Relaxed structures from a DFT study of the ligand transfer F* + SiHCl(CH3)2 → Cl* + SiHF(CH3)2, which hands Cl to a top Ga atom (originally bonded to 3 F and 2 O) on fluorinated β-Ga2O3(010), with 11.6 F per nm²

They can include metastable forms and reference structures, such as a clean host or a free molecule. Learned potentials proposed many of the starting structures, and made any amorphous part.

A slab (C2ClF32Ga48H7O56Si), relaxed in r2SCAN+rVV10 with the first 48 atoms held:
147
Lattice="11.595 0 0 -2.9132 11.8541 0 0 0 27.5" pbc="T T F"
F 0.421 1.846 6.002
F 6.207 1.847 6.006
F 2.45 10.017 6.001
F 8.243 10.016 6
F 1.438 5.93 6.186
F 7.235 5.929 6.186
F 4.337 5.929 6.371
F 10.134 5.93 6.371
Ga 0.072 5.023 7.224
Ga 5.868 5.022 7.224
Ga 2.802 6.839 7.224
Ga 8.6 6.838 7.224
F 1.545 0.019 7.572
F 7.342 0.02 7.572
Ga 1.18 1.976 7.566
Ga 6.975 1.976 7.567
O 1.456 3.825 7.609
F 4.438 3.794 7.647
O 7.253 3.825 7.608
F 10.237 3.793 7.646
O 1.418 8.035 7.608
O 7.216 8.034 7.609
F -1.565 8.067 7.646
F 4.232 8.066 7.645
Ga 1.692 9.885 7.566
Ga 7.489 9.884 7.566
F 1.327 11.842 7.574
F 7.126 11.844 7.573
O 0.003 5.939 8.832
O 2.871 5.923 8.832
O 5.801 5.938 8.832
O 8.669 5.922 8.832
O 2.711 2.022 8.922
O 8.508 2.022 8.923
Ga 2.882 4.02 8.894
Ga 8.68 4.019 8.893
Ga -0.009 7.841 8.893
Ga 5.79 7.84 8.894
O 0.161 9.838 8.921
O 5.959 9.839 8.92
Ga 4.268 1.071 9.055
Ga 10.066 1.071 9.054
O 0.104 1.823 9.086
O 5.9 1.823 9.087
O 2.77 10.037 9.085
O 8.567 10.038 9.085
Ga -1.396 10.79 9.053
Ga 4.402 10.79 9.053
Ga 5.765 4.844 10.318
Ga -0.034 4.852 10.323
Ga 2.905 7.019 10.313
Ga 8.711 7.009 10.322
O 4.158 3.968 10.374
O 9.957 3.968 10.376
O -1.283 7.895 10.375
O 4.513 7.894 10.373
O 1.539 3.849 10.471
O 7.335 3.842 10.472
O 1.336 8.023 10.47
O 7.135 8.006 10.466
O 4.265 0.078 10.612
O 10.065 0.057 10.585
Ga 1.344 1.859 10.564
Ga 7.132 1.853 10.563
Ga 1.526 10.019 10.566
Ga 7.33 9.999 10.557
O -1.395 11.804 10.583
O 4.413 11.798 10.583
Ga 2.985 4.081 11.886
Ga 8.785 4.068 11.894
O 0.055 5.879 11.86
O 5.861 5.861 11.862
O 2.807 5.996 11.851
O 8.605 5.979 11.858
Ga -0.109 7.801 11.895
Ga 5.692 7.774 11.886
O 2.793 2.086 12
O 8.593 2.081 11.982
O 0.081 9.796 11.987
O 5.885 9.766 11.977
Ga 10.166 1.078 12.125
O 5.971 1.946 12.087
O 0.171 1.968 12.082
O 2.688 9.927 12.089
O 8.505 9.888 12.072
Ga -1.494 10.785 12.124
Ga 4.313 10.769 12.118
Ga 4.361 1.07 12.192
O 4.207 4.119 13.378
O 10.004 4.12 13.393
Ga 5.848 4.843 13.39
Ga 0.039 4.876 13.394
Ga 2.803 7.04 13.362
Ga 8.613 6.985 13.392
O -1.358 7.746 13.366
O 4.457 7.74 13.362
O 1.595 3.927 13.518
O 7.407 3.899 13.53
O 7.057 7.935 13.52
O 1.237 7.964 13.508
Ga 7.231 9.935 13.548
O 1.456 0.016 13.615
Ga 1.453 1.918 13.564
Ga 7.256 1.884 13.554
Ga 1.427 9.985 13.592
O 4.386 11.841 13.607
O 7.229 11.838 13.609
O 4.328 0.037 13.737
F 5.716 2.108 14.781
O 8.677 2.092 14.845
F -0.112 2.153 14.817
F 2.729 5.97 14.837
O -0.007 9.745 14.847
F 2.996 9.665 14.765
O 5.823 9.721 14.847
F 8.777 9.708 14.804
O 2.843 2.152 14.876
Ga 8.896 3.95 14.892
Ga 3.081 4.002 14.865
F 0.064 5.94 14.889
F 5.887 5.922 14.875
F 8.571 5.922 14.884
Ga -0.277 7.904 14.879
Ga 5.538 7.877 14.876
Ga 10.076 0.902 15.213
Ga -1.395 10.942 15.215
Ga 4.454 10.91 15.211
Ga 4.246 0.992 15.383
F 0.001 0 16.075
F 3.07 11.757 16.102
F -0.104 11.833 16.281
F 5.874 11.824 16.262
H 6.454 3.735 16.454
F 9.478 4.104 16.537
F 3.745 4.33 16.452
F 4.873 7.725 16.486
F -1.009 7.76 16.46
Cl 4.548 1.827 17.643
H 7.812 1.418 17.842
Si 6.184 3.257 17.826
C 7.579 2.257 18.498
H 4.738 5.127 18.474
H 8.463 2.896 18.56
C 5.561 4.585 18.938
H 6.38 5.287 19.119
H 7.347 1.87 19.492
H 5.24 4.183 19.9

A slab (C2ClF32Ga48H7O56Si), relaxed in r2SCAN+rVV10 with the first 48 atoms held:
147
Lattice="11.595 0 0 -2.9132 11.8541 0 0 0 27.5" pbc="T T F"
F 0.421 1.846 6.002
F 6.207 1.847 6.006
F 2.45 10.017 6.001
F 8.243 10.016 6
F 1.438 5.93 6.186
F 7.235 5.929 6.186
F 4.337 5.929 6.371
F 10.134 5.93 6.371
Ga 0.072 5.023 7.224
Ga 5.868 5.022 7.224
Ga 2.802 6.839 7.224
Ga 8.6 6.838 7.224
F 1.545 0.019 7.572
F 7.342 0.02 7.572
Ga 1.18 1.976 7.566
Ga 6.975 1.976 7.567
O 1.456 3.825 7.609
F 4.438 3.794 7.647
O 7.253 3.825 7.608
F 10.237 3.793 7.646
O 1.418 8.035 7.608
O 7.216 8.034 7.609
F -1.565 8.067 7.646
F 4.232 8.066 7.645
Ga 1.692 9.885 7.566
Ga 7.489 9.884 7.566
F 1.327 11.842 7.574
F 7.126 11.844 7.573
O 0.003 5.939 8.832
O 2.871 5.923 8.832
O 5.801 5.938 8.832
O 8.669 5.922 8.832
O 2.711 2.022 8.922
O 8.508 2.022 8.923
Ga 2.882 4.02 8.894
Ga 8.68 4.019 8.893
Ga -0.009 7.841 8.893
Ga 5.79 7.84 8.894
O 0.161 9.838 8.921
O 5.959 9.839 8.92
Ga 4.268 1.071 9.055
Ga 10.066 1.071 9.054
O 0.104 1.823 9.086
O 5.9 1.823 9.087
O 2.77 10.037 9.085
O 8.567 10.038 9.085
Ga -1.396 10.79 9.053
Ga 4.402 10.79 9.053
Ga 5.764 4.844 10.315
Ga -0.033 4.851 10.322
Ga 2.905 7.017 10.316
Ga 8.709 7.009 10.324
O 4.159 3.966 10.369
O 9.957 3.97 10.371
O -1.283 7.893 10.376
O 4.512 7.895 10.373
O 1.54 3.847 10.47
O 7.334 3.842 10.471
O 1.338 8.023 10.471
O 7.133 8.008 10.468
O 4.267 0.077 10.611
O 10.065 0.057 10.586
Ga 1.344 1.857 10.563
Ga 7.132 1.853 10.566
Ga 1.529 10.018 10.568
Ga 7.329 10 10.558
O -1.393 11.801 10.583
O 4.411 11.797 10.585
Ga 2.988 4.075 11.881
Ga 8.786 4.067 11.887
O 0.068 5.88 11.856
O 5.864 5.866 11.856
O 2.815 5.992 11.854
O 8.603 5.981 11.862
Ga -0.107 7.797 11.895
Ga 5.688 7.777 11.886
O 2.794 2.08 11.997
O 8.592 2.08 11.982
O 0.083 9.791 11.988
O 5.882 9.767 11.983
Ga 10.166 1.08 12.126
O 5.97 1.95 12.094
O 0.174 1.964 12.079
O 2.691 9.931 12.094
O 8.502 9.888 12.074
Ga -1.494 10.779 12.12
Ga 4.313 10.778 12.127
Ga 4.363 1.068 12.192
O 4.226 4.105 13.356
O 10.026 4.115 13.357
Ga 5.863 4.84 13.378
Ga 0.059 4.871 13.389
Ga 2.809 7.023 13.373
Ga 8.613 6.979 13.402
O -1.355 7.735 13.368
O 4.456 7.741 13.367
O 1.614 3.921 13.515
O 7.423 3.901 13.529
O 7.061 7.937 13.531
O 1.25 7.96 13.512
Ga 7.225 9.938 13.549
O 1.454 0.008 13.611
O 7.29 0.002 13.617
Ga 1.457 1.911 13.563
Ga 7.252 1.901 13.564
Ga 1.429 9.983 13.592
O 7.22 11.839 13.612
O 4.331 0.036 13.736
F -0.098 2.135 14.8
F 5.717 2.137 14.829
O 8.688 2.104 14.846
O -0.007 9.736 14.84
F 2.997 9.678 14.784
F 8.772 9.699 14.808
O 2.851 2.141 14.879
Ga 8.964 3.948 14.882
Ga 3.119 3.982 14.852
F 0.095 5.944 14.876
F 2.758 5.944 14.851
F 5.894 5.924 14.86
F 8.581 5.9 14.895
Ga -0.269 7.895 14.877
Ga 5.541 7.887 14.878
O 5.813 9.734 14.852
Ga 10.075 0.901 15.219
Ga -1.404 10.928 15.205
Ga 4.441 10.93 15.221
Ga 4.256 0.982 15.387
F 3.02 11.787 16.098
F 8.657 11.844 16.075
F -0.129 11.815 16.263
F 5.831 11.851 16.267
F 9.855 4.084 16.386
F 3.915 4.271 16.39
H 6.385 4.266 16.52
F -1.009 7.75 16.455
F 4.891 7.708 16.49
H 7.331 2.762 16.8
C 6.89 3.647 17.262
H 7.691 4.224 17.732
Cl 4.308 1.68 17.768
Si 5.688 3.133 18.562
H 4.225 5.101 18.561
C 4.689 4.48 19.326
H 6.351 2.294 19.588
H 5.355 5.103 19.93
H 3.916 4.08 19.984

A slab (C2ClF32Ga48H7O56Si), relaxed in r2SCAN+rVV10 with the first 48 atoms held:
147
Lattice="11.595 0 0 -2.9132 11.8541 0 0 0 27.5" pbc="T T F"
F 0.421 1.846 6.002
F 6.207 1.847 6.006
F 2.45 10.017 6.001
F 8.243 10.016 6
F 1.438 5.93 6.186
F 7.235 5.929 6.186
F 4.337 5.929 6.371
F 10.134 5.93 6.371
Ga 0.072 5.023 7.224
Ga 5.868 5.022 7.224
Ga 2.802 6.839 7.224
Ga 8.6 6.838 7.224
F 1.545 0.019 7.572
F 7.342 0.02 7.572
Ga 1.18 1.976 7.566
Ga 6.975 1.976 7.567
O 1.456 3.825 7.609
F 4.438 3.794 7.647
O 7.253 3.825 7.608
F 10.237 3.793 7.646
O 1.418 8.035 7.608
O 7.216 8.034 7.609
F -1.565 8.067 7.646
F 4.232 8.066 7.645
Ga 1.692 9.885 7.566
Ga 7.489 9.884 7.566
F 1.327 11.842 7.574
F 7.126 11.844 7.573
O 0.003 5.939 8.832
O 2.871 5.923 8.832
O 5.801 5.938 8.832
O 8.669 5.922 8.832
O 2.711 2.022 8.922
O 8.508 2.022 8.923
Ga 2.882 4.02 8.894
Ga 8.68 4.019 8.893
Ga -0.009 7.841 8.893
Ga 5.79 7.84 8.894
O 0.161 9.838 8.921
O 5.959 9.839 8.92
Ga 4.268 1.071 9.055
Ga 10.066 1.071 9.054
O 0.104 1.823 9.086
O 5.9 1.823 9.087
O 2.77 10.037 9.085
O 8.567 10.038 9.085
Ga -1.396 10.79 9.053
Ga 4.402 10.79 9.053
Ga -0.033 4.85 10.321
Ga 5.763 4.843 10.314
Ga 2.906 7.016 10.315
Ga 8.71 7.009 10.324
O 4.158 3.965 10.374
O 9.957 3.969 10.372
O -1.283 7.895 10.375
O 4.513 7.895 10.372
O 1.541 3.848 10.472
O 7.333 3.84 10.472
O 1.338 8.023 10.47
O 7.134 8.007 10.467
O 4.267 0.078 10.612
O 10.065 0.058 10.586
Ga 1.344 1.859 10.563
Ga 7.13 1.853 10.567
Ga 1.528 10.019 10.566
Ga 7.329 10.001 10.557
O -1.393 11.803 10.582
O 4.411 11.798 10.585
Ga 2.989 4.076 11.892
Ga 8.785 4.067 11.888
O 0.063 5.88 11.856
O 5.86 5.862 11.856
O 2.814 5.992 11.853
O 8.603 5.979 11.861
Ga -0.107 7.799 11.894
Ga 5.691 7.776 11.883
O 2.794 2.082 11.999
O 8.592 2.081 11.985
O 0.083 9.793 11.986
O 5.884 9.769 11.978
Ga 10.167 1.08 12.126
O 0.174 1.965 12.081
O 5.969 1.95 12.097
O 2.69 9.929 12.09
O 8.503 9.89 12.072
Ga -1.493 10.782 12.12
Ga 4.313 10.774 12.123
Ga 4.361 1.068 12.192
O 4.215 4.109 13.383
O 10.022 4.115 13.367
Ga 5.854 4.841 13.378
Ga 0.054 4.875 13.389
Ga 2.809 7.035 13.365
Ga 8.613 6.98 13.398
O -1.357 7.739 13.366
O 4.458 7.747 13.359
O 1.606 3.922 13.522
O 7.416 3.901 13.531
O 7.06 7.935 13.523
O 1.243 7.961 13.505
Ga 7.227 9.939 13.546
O 1.453 0.008 13.613
Ga 1.455 1.911 13.566
Ga 7.254 1.895 13.564
Ga 1.429 9.98 13.589
O 7.22 11.842 13.612
O 4.379 11.85 13.614
O 4.333 0.033 13.735
F -0.107 2.141 14.806
F 5.728 2.122 14.837
F 2.753 5.967 14.841
O -0.006 9.739 14.843
F 3.001 9.66 14.766
O 5.818 9.728 14.844
F 8.772 9.699 14.805
O 2.854 2.137 14.871
O 8.674 2.103 14.859
Ga 8.951 3.949 14.883
Ga 3.089 3.991 14.875
F 0.082 5.944 14.881
F 5.883 5.928 14.857
F 8.581 5.904 14.891
Ga -0.273 7.899 14.877
Ga 5.541 7.883 14.872
Ga 10.068 0.902 15.22
Ga -1.406 10.929 15.208
Ga 4.446 10.916 15.214
Ga 4.247 0.972 15.385
F 3.027 11.746 16.093
F 8.657 11.846 16.075
H 6.613 3.861 16.214
F -0.138 11.821 16.274
F 5.842 11.833 16.263
F 9.742 4.08 16.443
F 3.705 4.289 16.482
F 4.9 7.723 16.49
F -1.021 7.755 16.452
C 6.635 4.105 17.278
H 5.875 4.868 17.447
H 7.622 4.499 17.537
Cl 4.43 1.72 17.702
H 7.289 1.494 17.952
Si 6.33 2.574 18.254
C 6.109 2.863 20.067
H 5.327 3.603 20.247
H 7.042 3.248 20.485
H 5.852 1.945 20.595
